Relaxed structures from a DFT study of H2S adsorbed on bare tetragonal W2N(001), of the β-Mo2N type

They can include metastable forms and reference structures, such as a clean host or a free molecule. Learned potentials proposed many of the starting structures, and made any amorphous part.

A slab (2 H, 32 N, 1 S and 64 W atoms), relaxed in rev-vdW-DF2 with the first 48 atoms held:
99
Lattice="12.1522 0 0 0 12.1522 0 0 0 23.0943" pbc="T T F"
W 3.038 0 5.02
W 9.114 0 5.02
W 0 3.038 5.02
W 6.076 3.038 5.02
W 3.038 6.076 5.02
W 9.114 6.076 5.02
W 0 9.114 5.02
W 6.076 9.114 5.02
N 4.557 1.519 5.164
N 10.633 1.519 5.164
N 1.519 4.557 5.164
N 7.595 4.557 5.164
N 4.557 7.595 5.164
N 10.633 7.595 5.164
N 1.519 10.633 5.164
N 7.595 10.633 5.164
W 0 0 5.308
W 6.076 0 5.308
W 3.038 3.038 5.308
W 9.114 3.038 5.308
W 0 6.076 5.308
W 6.076 6.076 5.308
W 3.038 9.114 5.308
W 9.114 9.114 5.308
W 1.519 1.519 6.989
W 7.595 1.519 6.989
W 4.557 4.557 6.989
W 10.633 4.557 6.989
W 1.519 7.595 6.989
W 7.595 7.595 6.989
W 4.557 10.633 6.989
W 10.633 10.633 6.989
N 3.038 0 7.132
N 9.114 0 7.132
N 0 3.038 7.132
N 6.076 3.038 7.132
N 3.038 6.076 7.132
N 9.114 6.076 7.132
N 0 9.114 7.132
N 6.076 9.114 7.132
W 4.557 1.519 7.276
W 10.633 1.519 7.276
W 1.519 4.557 7.276
W 7.595 4.557 7.276
W 4.557 7.595 7.276
W 10.633 7.595 7.276
W 1.519 10.633 7.276
W 7.595 10.633 7.276
W 0.014 0.022 9.093
N 7.606 1.512 9.114
W 3.032 3.004 9.127
W 9.106 3.012 9.127
N 10.651 4.531 9.09
W 6.05 6.051 9.103
W 12.138 6.087 9.133
N 1.562 7.554 9.106
N 7.593 7.564 9.103
N 4.592 10.604 9.095
N 10.666 10.641 9.111
W 6.103 12.14 9.143
W 6.027 3.152 9.22
W 3.052 9.09 9.158
W 9.129 9.118 9.176
W 2.917 12.141 9.239
W 0.037 2.975 9.313
W 3.088 6.028 9.316
W 9.146 6.12 9.347
W 12.132 9.097 9.348
W 6.118 9.12 9.353
W 9.086 12.126 9.383
W 1.55 4.528 10.943
W 1.508 1.46 11.012
W 10.637 1.543 10.985
W 4.727 4.403 11.047
W 7.656 4.613 10.999
W 4.577 7.544 10.984
W 10.661 7.581 11.022
W 1.495 10.656 11.017
W 7.53 10.656 11.046
W 4.505 1.52 11.107
W 7.313 1.75 11.121
W 10.69 4.599 11.079
W 1.507 7.589 11.103
W 7.652 7.679 11.11
W 4.342 10.632 11.081
W 10.574 10.58 11.123
N 6.093 6.094 11.246
N 9.139 3.027 11.274
N 2.96 3.071 11.253
N 6.077 12.07 11.325
N 12.102 12.143 11.25
N 0.017 6.077 11.372
N 2.99 9.041 11.384
N 9.129 9.103 11.427
N 3.03 0.074 11.611
N 5.645 2.697 12.139
S 7.734 4.514 13.534
H 6.517 3.887 13.712
H 7.26 5.739 13.897

A slab (2 H, 32 N, 1 S and 64 W atoms), relaxed in vdW-DF2 with the first 48 atoms held:
99
Lattice="12.4571 0 0 0 12.4571 0 0 0 23.6739" pbc="T T F"
W 3.115 0 5.146
W 9.343 0 5.146
W 0 3.115 5.146
W 6.228 3.115 5.146
W 3.115 6.228 5.146
W 9.343 6.228 5.146
W 0 9.343 5.146
W 6.228 9.343 5.146
N 4.671 1.557 5.294
N 10.9 1.557 5.294
N 1.557 4.671 5.294
N 7.786 4.671 5.294
N 4.671 7.786 5.294
N 10.9 7.786 5.294
N 1.557 10.9 5.294
N 7.786 10.9 5.294
W 0 0 5.441
W 6.228 0 5.441
W 3.115 3.115 5.441
W 9.343 3.115 5.441
W 0 6.228 5.441
W 6.228 6.228 5.441
W 3.115 9.343 5.441
W 9.343 9.343 5.441
W 1.557 1.557 7.164
W 7.786 1.557 7.164
W 4.671 4.671 7.164
W 10.9 4.671 7.164
W 1.557 7.786 7.164
W 7.786 7.786 7.164
W 4.671 10.9 7.164
W 10.9 10.9 7.164
N 3.115 0 7.311
N 9.343 0 7.311
N 0 3.115 7.311
N 6.228 3.115 7.311
N 3.115 6.228 7.311
N 9.343 6.228 7.311
N 0 9.343 7.311
N 6.228 9.343 7.311
W 4.671 1.557 7.458
W 10.9 1.557 7.458
W 1.557 4.671 7.458
W 7.786 4.671 7.458
W 4.671 7.786 7.458
W 10.9 7.786 7.458
W 1.557 10.9 7.458
W 7.786 10.9 7.458
W 0.003 0.03 9.289
N 7.849 1.504 9.348
W 9.362 3.092 9.336
N 10.928 4.637 9.324
W 6.196 6.208 9.317
W 12.443 6.24 9.339
N 1.602 7.74 9.338
N 7.774 7.744 9.344
N 10.942 10.9 9.346
W 6.251 12.447 9.296
W 3.148 3.064 9.383
W 6.21 3.306 9.446
W 3.134 9.32 9.372
W 9.354 9.342 9.386
N 4.734 10.858 9.36
W 2.926 12.436 9.456
W 0.061 3.022 9.575
W 3.189 6.161 9.586
W 9.401 6.313 9.633
W 12.419 9.32 9.632
W 6.293 9.387 9.667
W 9.302 12.395 9.669
W 1.624 4.607 11.214
W 1.439 10.878 11.249
W 1.626 1.378 11.302
W 10.952 1.574 11.254
W 4.862 4.526 11.323
W 7.872 4.782 11.289
W 4.708 7.721 11.256
W 10.959 7.743 11.32
W 7.704 10.987 11.346
W 4.609 1.531 11.435
W 7.524 1.923 11.38
W 10.994 4.716 11.362
W 1.561 7.747 11.382
W 7.892 7.944 11.416
W 10.775 10.815 11.422
W 4.277 10.991 11.399
N 9.406 3.114 11.529
N 6.258 6.261 11.503
N 6.257 12.412 11.52
N 12.418 12.417 11.508
N 3.033 3.144 11.571
N 3.029 9.281 11.647
N 0.044 6.217 11.653
N 9.373 9.334 11.771
N 3.384 0.221 12.308
N 5.856 2.781 12.36
S 7.991 4.715 13.938
H 6.756 4.22 14.239
H 7.66 5.981 14.293

A slab (2 H, 32 N, 1 S and 64 W atoms), relaxed in RPBE with the first 48 atoms held:
99
Lattice="12.2417 0 0 0 12.2417 0 0 0 23.2645" pbc="T T F"
W 3.061 0 5.057
W 9.181 0 5.057
W 0 3.061 5.057
W 6.121 3.061 5.057
W 3.061 6.121 5.057
W 9.181 6.121 5.057
W 0 9.181 5.057
W 6.121 9.181 5.057
N 4.59 1.53 5.202
N 10.712 1.53 5.202
N 1.53 4.59 5.202
N 7.651 4.59 5.202
N 4.59 7.651 5.202
N 10.712 7.651 5.202
N 1.53 10.712 5.202
N 7.651 10.712 5.202
W 0 0 5.347
W 6.121 0 5.347
W 3.061 3.061 5.347
W 9.181 3.061 5.347
W 0 6.121 5.347
W 6.121 6.121 5.347
W 3.061 9.181 5.347
W 9.181 9.181 5.347
W 1.53 1.53 7.04
W 7.651 1.53 7.04
W 4.59 4.59 7.04
W 10.712 4.59 7.04
W 1.53 7.651 7.04
W 7.651 7.651 7.04
W 4.59 10.712 7.04
W 10.712 10.712 7.04
N 3.061 0 7.185
N 9.181 0 7.185
N 0 3.061 7.185
N 6.121 3.061 7.185
N 3.061 6.121 7.185
N 9.181 6.121 7.185
N 0 9.181 7.185
N 6.121 9.181 7.185
W 4.59 1.53 7.329
W 10.712 1.53 7.329
W 1.53 4.59 7.329
W 7.651 4.59 7.329
W 4.59 7.651 7.329
W 10.712 7.651 7.329
W 1.53 10.712 7.329
W 7.651 10.712 7.329
W 12.24 0.014 9.162
N 7.677 1.518 9.177
W 3.079 3.02 9.229
W 9.186 3.036 9.199
N 10.749 4.551 9.157
W 6.106 6.1 9.189
W 12.232 6.131 9.206
N 1.579 7.601 9.17
N 7.655 7.616 9.169
W 3.086 9.158 9.227
W 9.196 9.177 9.239
N 4.625 10.684 9.172
N 10.742 10.707 9.175
W 6.15 12.229 9.241
W 2.939 0.002 9.275
W 6.087 3.189 9.283
W 0.043 2.993 9.379
W 3.118 6.072 9.393
W 9.215 6.162 9.418
W 6.154 9.196 9.431
W 12.224 9.17 9.419
W 9.148 12.213 9.449
W 10.748 1.562 11.05
W 1.578 4.542 11.012
W 1.51 10.719 11.049
W 1.588 1.369 11.103
W 4.786 4.433 11.134
W 7.738 4.644 11.104
W 4.606 7.609 11.055
W 10.742 7.641 11.089
W 7.602 10.747 11.121
W 7.34 1.77 11.186
W 10.787 4.656 11.152
W 1.509 7.641 11.17
W 7.712 7.739 11.181
W 10.631 10.661 11.192
W 4.316 10.839 11.173
W 4.49 1.509 11.251
N 9.233 3.039 11.356
N 2.974 3.096 11.382
N 6.139 6.145 11.351
N 12.207 12.205 11.351
N 0.03 6.129 11.479
N 3.018 9.139 11.459
N 9.196 9.169 11.527
N 6.134 12.148 11.454
N 3.181 0.184 12.067
N 5.709 2.741 12.192
S 7.876 4.556 13.68
H 6.656 4.004 13.971
H 7.49 5.797 14.077

A slab (32 N and 64 W atoms), relaxed in rev-vdW-DF2 with the first 48 atoms held:
96
Lattice="12.1522 0 0 0 12.1522 0 0 0 23.0943" pbc="T T F"
W 3.038 0 5.02
W 9.114 0 5.02
W 0 3.038 5.02
W 6.076 3.038 5.02
W 3.038 6.076 5.02
W 9.114 6.076 5.02
W 0 9.114 5.02
W 6.076 9.114 5.02
N 4.557 1.519 5.164
N 10.633 1.519 5.164
N 1.519 4.557 5.164
N 7.595 4.557 5.164
N 4.557 7.595 5.164
N 10.633 7.595 5.164
N 1.519 10.633 5.164
N 7.595 10.633 5.164
W 0 0 5.308
W 6.076 0 5.308
W 3.038 3.038 5.308
W 9.114 3.038 5.308
W 0 6.076 5.308
W 6.076 6.076 5.308
W 3.038 9.114 5.308
W 9.114 9.114 5.308
W 1.519 1.519 6.989
W 7.595 1.519 6.989
W 4.557 4.557 6.989
W 10.633 4.557 6.989
W 1.519 7.595 6.989
W 7.595 7.595 6.989
W 4.557 10.633 6.989
W 10.633 10.633 6.989
N 3.038 0 7.132
N 9.114 0 7.132
N 0 3.038 7.132
N 6.076 3.038 7.132
N 3.038 6.076 7.132
N 9.114 6.076 7.132
N 0 9.114 7.132
N 6.076 9.114 7.132
W 4.557 1.519 7.276
W 10.633 1.519 7.276
W 1.519 4.557 7.276
W 7.595 4.557 7.276
W 4.557 7.595 7.276
W 10.633 7.595 7.276
W 1.519 10.633 7.276
W 7.595 10.633 7.276
W 0.022 0.03 9.098
N 7.609 1.501 9.108
W 3.038 3.008 9.132
W 9.107 3.012 9.149
N 10.655 4.531 9.096
W 6.045 6.057 9.092
W 12.135 6.088 9.131
N 1.563 7.559 9.106
N 7.59 7.57 9.108
N 4.585 10.612 9.098
N 10.67 10.642 9.112
W 6.097 12.135 9.122
W 2.923 0.003 9.244
W 6.035 3.141 9.217
W 3.057 9.097 9.166
W 9.129 9.112 9.179
W 0.038 2.979 9.319
W 3.088 6.031 9.313
W 12.131 9.095 9.349
W 9.122 6.096 9.354
W 6.116 9.119 9.359
W 9.094 12.119 9.379
W 1.548 4.526 10.944
W 1.527 1.466 11.02
W 10.626 1.531 10.989
W 4.722 4.425 11.043
W 7.608 4.603 10.966
W 4.572 7.543 10.985
W 10.663 7.57 11.023
W 1.488 10.657 11.017
W 7.529 10.659 11.041
W 4.553 1.543 11.105
W 7.391 1.778 11.114
W 10.652 4.575 11.089
W 1.5 7.587 11.102
W 7.653 7.662 11.117
W 4.336 10.619 11.089
W 10.577 10.569 11.123
N 12.101 0 11.25
N 2.976 3.079 11.259
N 9.115 3.07 11.341
N 6.101 6.09 11.255
N 6.095 12.091 11.29
N 0.006 6.061 11.361
N 2.983 9.034 11.39
N 9.128 9.098 11.424
N 3.056 0.089 11.589
N 5.745 2.758 12.077

A slab (32 N and 64 W atoms), relaxed in vdW-DF2 with the first 48 atoms held:
96
Lattice="12.4571 0 0 0 12.4571 0 0 0 23.6739" pbc="T T F"
W 3.115 0 5.146
W 9.343 0 5.146
W 0 3.115 5.146
W 6.228 3.115 5.146
W 3.115 6.228 5.146
W 9.343 6.228 5.146
W 0 9.343 5.146
W 6.228 9.343 5.146
N 4.671 1.557 5.294
N 10.9 1.557 5.294
N 1.557 4.671 5.294
N 7.786 4.671 5.294
N 4.671 7.786 5.294
N 10.9 7.786 5.294
N 1.557 10.9 5.294
N 7.786 10.9 5.294
W 0 0 5.441
W 6.228 0 5.441
W 3.115 3.115 5.441
W 9.343 3.115 5.441
W 0 6.228 5.441
W 6.228 6.228 5.441
W 3.115 9.343 5.441
W 9.343 9.343 5.441
W 1.557 1.557 7.164
W 7.786 1.557 7.164
W 4.671 4.671 7.164
W 10.9 4.671 7.164
W 1.557 7.786 7.164
W 7.786 7.786 7.164
W 4.671 10.9 7.164
W 10.9 10.9 7.164
N 3.115 0 7.311
N 9.343 0 7.311
N 0 3.115 7.311
N 6.228 3.115 7.311
N 3.115 6.228 7.311
N 9.343 6.228 7.311
N 0 9.343 7.311
N 6.228 9.343 7.311
W 4.671 1.557 7.458
W 10.9 1.557 7.458
W 1.557 4.671 7.458
W 7.786 4.671 7.458
W 4.671 7.786 7.458
W 10.9 7.786 7.458
W 1.557 10.9 7.458
W 7.786 10.9 7.458
W 6.261 12.451 9.231
W 0.055 0.046 9.295
W 3.137 3.087 9.34
N 10.923 4.679 9.336
W 6.191 6.231 9.298
W 12.449 6.24 9.33
N 1.598 7.78 9.339
N 7.737 7.802 9.347
W 3.084 9.346 9.338
N 7.85 1.525 9.357
W 9.374 3.094 9.38
W 9.337 9.346 9.393
N 10.939 10.924 9.353
N 4.684 11.007 9.404
W 2.884 0.052 9.463
W 6.191 3.277 9.458
W 0.083 3.003 9.608
W 3.17 6.166 9.568
W 9.371 6.3 9.627
W 12.426 9.341 9.653
W 6.232 9.403 9.709
W 9.343 12.423 9.674
W 1.61 4.613 11.217
W 7.8 4.801 11.223
W 1.591 1.535 11.304
W 10.934 1.531 11.277
W 4.795 1.635 11.346
W 4.838 4.537 11.319
W 4.71 7.623 11.269
W 10.956 7.702 11.314
W 1.317 10.856 11.337
W 7.697 11.043 11.32
N 6.379 0.107 11.421
W 7.679 1.962 11.407
W 10.898 4.665 11.374
W 1.532 7.687 11.39
W 7.885 7.912 11.419
W 4.173 10.621 11.409
W 10.759 10.763 11.434
N 12.421 0.013 11.52
N 3.087 3.164 11.539
N 6.272 6.245 11.533
N 3.402 0.099 11.621
N 12.448 6.152 11.627
N 9.385 3.21 11.658
N 2.954 9.079 11.806
N 9.353 9.306 11.763
N 5.991 2.756 12.437

A slab (2 H, 32 N, 1 S and 64 W atoms), relaxed in rev-vdW-DF2 with the first 48 atoms held:
99
Lattice="12.1522 0 0 0 12.1522 0 0 0 23.0943" pbc="T T F"
W 3.038 0 5.02
W 9.114 0 5.02
W 0 3.038 5.02
W 6.076 3.038 5.02
W 3.038 6.076 5.02
W 9.114 6.076 5.02
W 0 9.114 5.02
W 6.076 9.114 5.02
N 4.557 1.519 5.164
N 10.633 1.519 5.164
N 1.519 4.557 5.164
N 7.595 4.557 5.164
N 4.557 7.595 5.164
N 10.633 7.595 5.164
N 1.519 10.633 5.164
N 7.595 10.633 5.164
W 0 0 5.308
W 6.076 0 5.308
W 3.038 3.038 5.308
W 9.114 3.038 5.308
W 0 6.076 5.308
W 6.076 6.076 5.308
W 3.038 9.114 5.308
W 9.114 9.114 5.308
W 1.519 1.519 6.989
W 7.595 1.519 6.989
W 4.557 4.557 6.989
W 10.633 4.557 6.989
W 1.519 7.595 6.989
W 7.595 7.595 6.989
W 4.557 10.633 6.989
W 10.633 10.633 6.989
N 3.038 0 7.132
N 9.114 0 7.132
N 0 3.038 7.132
N 6.076 3.038 7.132
N 3.038 6.076 7.132
N 9.114 6.076 7.132
N 0 9.114 7.132
N 6.076 9.114 7.132
W 4.557 1.519 7.276
W 10.633 1.519 7.276
W 1.519 4.557 7.276
W 7.595 4.557 7.276
W 4.557 7.595 7.276
W 10.633 7.595 7.276
W 1.519 10.633 7.276
W 7.595 10.633 7.276
W 0.031 0.012 9.13
N 7.592 1.497 9.118
W 3.024 3.002 9.133
N 4.516 4.545 9.118
N 10.635 4.542 9.112
N 1.528 7.613 9.123
N 7.575 7.608 9.118
N 4.492 10.719 9.084
N 10.658 10.651 9.106
W 6.034 12.13 9.105
W 2.811 0.138 9.181
W 9.089 3.037 9.191
W 6.06 6.064 9.19
W 12.135 6.092 9.158
W 9.135 9.107 9.164
W 3.079 9.191 9.244
W 6.088 3.051 9.298
W 9.131 0.013 9.369
W 0.072 2.961 9.36
W 3.038 6.08 9.372
W 9.128 6.098 9.364
W 0.014 9.115 9.378
W 6.038 9.114 9.389
W 10.648 1.524 11.01
W 1.503 4.542 10.998
W 7.592 4.572 11.026
W 10.637 7.582 11.026
W 1.489 1.537 11.069
W 4.62 1.545 11.094
W 7.548 1.711 11.149
W 10.668 4.581 11.109
W 1.51 7.577 11.129
W 4.552 7.578 11.05
W 7.619 7.629 11.119
W 1.521 10.64 11.091
W 10.625 10.592 11.116
W 7.59 10.671 11.062
W 4.723 4.472 11.153
N 3.158 12.117 11.191
N 6.106 12.13 11.227
N 12.118 0.015 11.302
N 2.987 3.09 11.277
W 4.556 10.434 11.325
N 9.171 3.086 11.392
N 0.002 6.083 11.399
N 6.105 6.128 11.387
N 9.146 9.088 11.371
N 2.968 9.025 11.473
S 5.901 2.834 12.736
H 7.626 10.735 12.798
H 4.636 10.353 13.055

A slab (2 H, 32 N, 1 S and 64 W atoms), relaxed in vdW-DF2 with the first 48 atoms held:
99
Lattice="12.4571 0 0 0 12.4571 0 0 0 23.6739" pbc="T T F"
W 3.115 0 5.146
W 9.343 0 5.146
W 0 3.115 5.146
W 6.228 3.115 5.146
W 3.115 6.228 5.146
W 9.343 6.228 5.146
W 0 9.343 5.146
W 6.228 9.343 5.146
N 4.671 1.557 5.294
N 10.9 1.557 5.294
N 1.557 4.671 5.294
N 7.786 4.671 5.294
N 4.671 7.786 5.294
N 10.9 7.786 5.294
N 1.557 10.9 5.294
N 7.786 10.9 5.294
W 0 0 5.441
W 6.228 0 5.441
W 3.115 3.115 5.441
W 9.343 3.115 5.441
W 0 6.228 5.441
W 6.228 6.228 5.441
W 3.115 9.343 5.441
W 9.343 9.343 5.441
W 1.557 1.557 7.164
W 7.786 1.557 7.164
W 4.671 4.671 7.164
W 10.9 4.671 7.164
W 1.557 7.786 7.164
W 7.786 7.786 7.164
W 4.671 10.9 7.164
W 10.9 10.9 7.164
N 3.115 0 7.311
N 9.343 0 7.311
N 0 3.115 7.311
N 6.228 3.115 7.311
N 3.115 6.228 7.311
N 9.343 6.228 7.311
N 0 9.343 7.311
N 6.228 9.343 7.311
W 4.671 1.557 7.458
W 10.9 1.557 7.458
W 1.557 4.671 7.458
W 7.786 4.671 7.458
W 4.671 7.786 7.458
W 10.9 7.786 7.458
W 1.557 10.9 7.458
W 7.786 10.9 7.458
W 6.18 12.429 9.237
W 0.04 0.02 9.337
N 10.862 4.684 9.346
N 10.924 10.927 9.348
N 4.639 10.959 9.322
W 2.829 0.152 9.41
N 7.769 1.506 9.383
W 3.101 3.081 9.357
W 9.312 3.131 9.424
N 4.622 4.674 9.351
W 6.215 6.23 9.382
W 12.433 6.253 9.361
N 1.564 7.805 9.366
N 7.756 7.81 9.357
W 9.365 9.327 9.397
W 3.16 9.422 9.481
W 0.096 3.017 9.649
W 6.283 3.141 9.556
W 9.369 6.269 9.638
W 9.365 0.026 9.667
W 3.118 6.234 9.657
W 0.013 9.349 9.658
W 6.179 9.33 9.691
W 10.922 1.532 11.306
W 1.512 1.624 11.342
W 1.541 4.667 11.281
W 7.769 4.767 11.302
W 4.711 7.737 11.344
W 10.934 7.752 11.316
W 7.728 10.979 11.34
W 4.777 1.53 11.363
W 4.816 4.478 11.434
W 10.942 4.688 11.393
W 1.562 7.774 11.425
W 7.875 7.857 11.416
W 10.865 10.832 11.414
W 1.524 10.921 11.369
N 3.272 12.407 11.431
N 6.263 12.44 11.419
W 7.818 1.861 11.461
N 12.423 0.019 11.573
N 3.044 3.166 11.572
N 6.236 6.272 11.627
W 4.576 10.642 11.643
N 9.44 3.229 11.711
N 0.01 6.233 11.675
N 9.4 9.31 11.685
N 2.997 9.217 11.803
S 6.015 2.786 13.095
H 7.753 11.047 13.085
H 4.663 10.577 13.382

A slab (2 H, 32 N, 1 S and 64 W atoms), relaxed in RPBE with the first 48 atoms held:
99
Lattice="12.2417 0 0 0 12.2417 0 0 0 23.2645" pbc="T T F"
W 3.061 0 5.057
W 9.181 0 5.057
W 0 3.061 5.057
W 6.121 3.061 5.057
W 3.061 6.121 5.057
W 9.181 6.121 5.057
W 0 9.181 5.057
W 6.121 9.181 5.057
N 4.59 1.53 5.202
N 10.712 1.53 5.202
N 1.53 4.59 5.202
N 7.651 4.59 5.202
N 4.59 7.651 5.202
N 10.712 7.651 5.202
N 1.53 10.712 5.202
N 7.651 10.712 5.202
W 0 0 5.347
W 6.121 0 5.347
W 3.061 3.061 5.347
W 9.181 3.061 5.347
W 0 6.121 5.347
W 6.121 6.121 5.347
W 3.061 9.181 5.347
W 9.181 9.181 5.347
W 1.53 1.53 7.04
W 7.651 1.53 7.04
W 4.59 4.59 7.04
W 10.712 4.59 7.04
W 1.53 7.651 7.04
W 7.651 7.651 7.04
W 4.59 10.712 7.04
W 10.712 10.712 7.04
N 3.061 0 7.185
N 9.181 0 7.185
N 0 3.061 7.185
N 6.121 3.061 7.185
N 3.061 6.121 7.185
N 9.181 6.121 7.185
N 0 9.181 7.185
N 6.121 9.181 7.185
W 4.59 1.53 7.329
W 10.712 1.53 7.329
W 1.53 4.59 7.329
W 7.651 4.59 7.329
W 4.59 7.651 7.329
W 10.712 7.651 7.329
W 1.53 10.712 7.329
W 7.651 10.712 7.329
W 0.027 0.009 9.206
N 7.647 1.508 9.189
W 3.049 3.03 9.212
N 4.551 4.583 9.188
N 10.708 4.58 9.18
W 12.221 6.139 9.235
N 1.54 7.67 9.192
N 7.629 7.664 9.184
W 9.203 9.174 9.241
N 10.733 10.727 9.173
N 4.533 10.793 9.155
W 6.079 12.22 9.167
W 2.827 0.137 9.25
W 9.155 3.059 9.268
W 6.102 6.111 9.268
W 3.102 9.265 9.323
W 9.195 0.014 9.443
W 0.077 2.981 9.431
W 6.138 3.077 9.367
W 3.057 6.118 9.444
W 9.198 6.148 9.434
W 0.011 9.178 9.448
W 6.084 9.182 9.465
W 1.5 1.548 11.14
W 10.727 1.535 11.082
W 1.514 4.574 11.072
W 7.652 4.62 11.094
W 4.593 7.63 11.123
W 10.718 7.637 11.102
W 7.637 10.757 11.144
W 4.66 1.551 11.166
W 7.611 1.745 11.229
W 4.765 4.489 11.233
W 10.749 4.614 11.183
W 1.518 7.629 11.204
W 7.68 7.689 11.193
W 1.534 10.724 11.16
W 10.696 10.664 11.191
N 3.179 12.21 11.282
N 6.152 12.221 11.302
N 12.202 0.017 11.405
N 2.998 3.116 11.378
W 4.56 10.486 11.413
N 9.244 3.12 11.497
N 0 6.125 11.508
N 6.151 6.174 11.49
N 9.217 9.149 11.474
N 2.971 9.072 11.583
S 5.924 2.822 12.838
H 7.672 10.819 12.881
H 4.635 10.397 13.143

A slab (32 N and 64 W atoms), relaxed in vdW-DF2 with the first 48 atoms held:
96
Lattice="12.4571 0 0 0 12.4571 0 0 0 23.6739" pbc="T T F"
W 3.115 0 5.146
W 9.343 0 5.146
W 0 3.115 5.146
W 6.228 3.115 5.146
W 3.115 6.228 5.146
W 9.343 6.228 5.146
W 0 9.343 5.146
W 6.228 9.343 5.146
N 4.671 1.557 5.294
N 10.9 1.557 5.294
N 1.557 4.671 5.294
N 7.786 4.671 5.294
N 4.671 7.786 5.294
N 10.9 7.786 5.294
N 1.557 10.9 5.294
N 7.786 10.9 5.294
W 0 0 5.441
W 6.228 0 5.441
W 3.115 3.115 5.441
W 9.343 3.115 5.441
W 0 6.228 5.441
W 6.228 6.228 5.441
W 3.115 9.343 5.441
W 9.343 9.343 5.441
W 1.557 1.557 7.164
W 7.786 1.557 7.164
W 4.671 4.671 7.164
W 10.9 4.671 7.164
W 1.557 7.786 7.164
W 7.786 7.786 7.164
W 4.671 10.9 7.164
W 10.9 10.9 7.164
N 3.115 0 7.311
N 9.343 0 7.311
N 0 3.115 7.311
N 6.228 3.115 7.311
N 3.115 6.228 7.311
N 9.343 6.228 7.311
N 0 9.343 7.311
N 6.228 9.343 7.311
W 4.671 1.557 7.458
W 10.9 1.557 7.458
W 1.557 4.671 7.458
W 7.786 4.671 7.458
W 4.671 7.786 7.458
W 10.9 7.786 7.458
W 1.557 10.9 7.458
W 7.786 10.9 7.458
W 0.013 0.041 9.295
N 10.941 4.634 9.332
W 6.188 6.216 9.296
W 12.445 6.24 9.325
N 1.599 7.744 9.332
N 7.772 7.754 9.349
N 10.934 10.912 9.349
W 6.24 12.446 9.273
N 7.834 1.5 9.361
W 3.157 3.07 9.385
W 9.362 3.095 9.375
W 3.136 9.323 9.376
W 9.351 9.335 9.392
N 4.729 10.853 9.362
W 6.243 3.296 9.454
W 2.933 12.441 9.454
W 0.066 3.031 9.584
W 3.196 6.162 9.582
W 9.372 6.28 9.63
W 12.405 9.313 9.629
W 6.288 9.38 9.679
W 9.307 12.4 9.678
W 1.62 4.61 11.212
W 1.419 10.871 11.25
W 1.673 1.383 11.313
W 10.963 1.534 11.259
W 4.847 4.549 11.316
W 7.817 4.811 11.251
W 4.697 7.721 11.258
W 10.973 7.717 11.32
W 7.699 10.989 11.339
W 4.676 1.547 11.423
W 7.658 1.96 11.403
W 10.923 4.669 11.374
W 1.558 7.761 11.374
W 7.898 7.911 11.425
W 10.773 10.788 11.424
W 4.265 11.018 11.405
N 6.258 6.261 11.511
N 6.265 12.42 11.483
N 12.423 12.426 11.509
N 3.061 3.163 11.57
N 9.387 3.192 11.638
N 0.034 6.192 11.614
N 3.034 9.291 11.641
N 9.372 9.312 11.764
N 3.425 0.266 12.311
N 5.954 2.804 12.31

A slab (32 N and 64 W atoms), relaxed in RPBE with the first 48 atoms held:
96
Lattice="12.2417 0 0 0 12.2417 0 0 0 23.2645" pbc="T T F"
W 3.061 0 5.057
W 9.181 0 5.057
W 0 3.061 5.057
W 6.121 3.061 5.057
W 3.061 6.121 5.057
W 9.181 6.121 5.057
W 0 9.181 5.057
W 6.121 9.181 5.057
N 4.59 1.53 5.202
N 10.712 1.53 5.202
N 1.53 4.59 5.202
N 7.651 4.59 5.202
N 4.59 7.651 5.202
N 10.712 7.651 5.202
N 1.53 10.712 5.202
N 7.651 10.712 5.202
W 0 0 5.347
W 6.121 0 5.347
W 3.061 3.061 5.347
W 9.181 3.061 5.347
W 0 6.121 5.347
W 6.121 6.121 5.347
W 3.061 9.181 5.347
W 9.181 9.181 5.347
W 1.53 1.53 7.04
W 7.651 1.53 7.04
W 4.59 4.59 7.04
W 10.712 4.59 7.04
W 1.53 7.651 7.04
W 7.651 7.651 7.04
W 4.59 10.712 7.04
W 10.712 10.712 7.04
N 3.061 0 7.185
N 9.181 0 7.185
N 0 3.061 7.185
N 6.121 3.061 7.185
N 3.061 6.121 7.185
N 9.181 6.121 7.185
N 0 9.181 7.185
N 6.121 9.181 7.185
W 4.59 1.53 7.329
W 10.712 1.53 7.329
W 1.53 4.59 7.329
W 7.651 4.59 7.329
W 4.59 7.651 7.329
W 10.712 7.651 7.329
W 1.53 10.712 7.329
W 7.651 10.712 7.329
W 0.006 0.024 9.17
N 7.678 1.503 9.174
W 3.093 3.028 9.232
W 9.196 3.028 9.229
N 10.757 4.543 9.166
W 6.098 6.115 9.171
W 12.232 6.131 9.203
N 1.578 7.605 9.165
N 7.653 7.621 9.176
W 3.094 9.166 9.229
W 9.193 9.17 9.244
N 4.618 10.684 9.174
N 10.742 10.71 9.176
W 6.142 12.221 9.224
W 2.941 0.011 9.28
W 6.111 3.181 9.281
W 0.048 2.999 9.388
W 3.123 6.073 9.388
W 9.2 6.144 9.419
W 6.157 9.203 9.445
W 12.217 9.162 9.419
W 9.158 12.204 9.445
W 1.581 4.541 11.013
W 7.675 4.642 11.039
W 1.478 10.687 11.038
W 1.649 1.351 11.121
W 10.749 1.532 11.054
W 4.769 4.473 11.121
W 4.588 7.614 11.055
W 10.743 7.62 11.094
W 7.608 10.755 11.12
W 4.573 1.549 11.246
W 7.479 1.814 11.184
W 10.735 4.618 11.164
W 1.502 7.629 11.164
W 7.716 7.724 11.191
W 10.638 10.646 11.192
W 4.306 10.886 11.184
N 3.008 3.113 11.384
N 9.21 3.101 11.448
N 6.151 6.144 11.354
N 3.02 9.154 11.447
N 6.18 12.183 11.425
N 12.219 12.212 11.354
N 0.016 6.105 11.463
N 9.201 9.161 11.524
N 3.297 0.274 12.119
N 5.849 2.827 12.117
